Relaxed surfaces of Cu2CdSnTeSe3 (Cm)

Miller indices refer to the conventional cell with roughly a = 8.5 Å, b = 8.5 Å, c = 7.2 Å, beta = 125.3°. A slab's termination, or an adsorbate's site, needn't be the most stable one. Unless it was free, the lattice is the bulk crystal's, which may come from another functional.

A (001) slab (3 Cd, 6 Cu, 9 Se, 3 Sn and 3 Te atoms), relaxed in r2SCAN+rVV10 with the first 8 atoms held:
24
Lattice="5.9221 0 0 -0.0141 5.9221 0 0 0 30.1868" pbc="T T F"
Se 5.854 0.068 13.008
Te 2.913 3.002 13.067
Cu 1.318 1.485 14.364
Cu 4.426 4.6 14.364
Se 2.841 0.038 15.571
Se 5.877 3.081 15.571
Cd 4.299 1.619 17.135
Sn 1.441 4.47 17.179
Te 0.539 5.37 7.277
Se 2.389 3.524 7.41
Cu 1.5 1.548 8.455
Cu 4.363 4.419 8.455
Se 3.038 0.121 9.747
Se 5.794 2.884 9.747
Cd 1.374 4.537 11.251
Sn 4.443 1.476 11.392
Se 2.853 3.061 18.825
Te 5.84 0.082 18.882
Cu 1.499 1.623 20.206
Cu 4.288 4.419 20.206
Se 3.013 0.148 21.419
Se 5.767 2.909 21.419
Cd 0.631 5.278 22.289
Sn 4.635 1.284 23.207
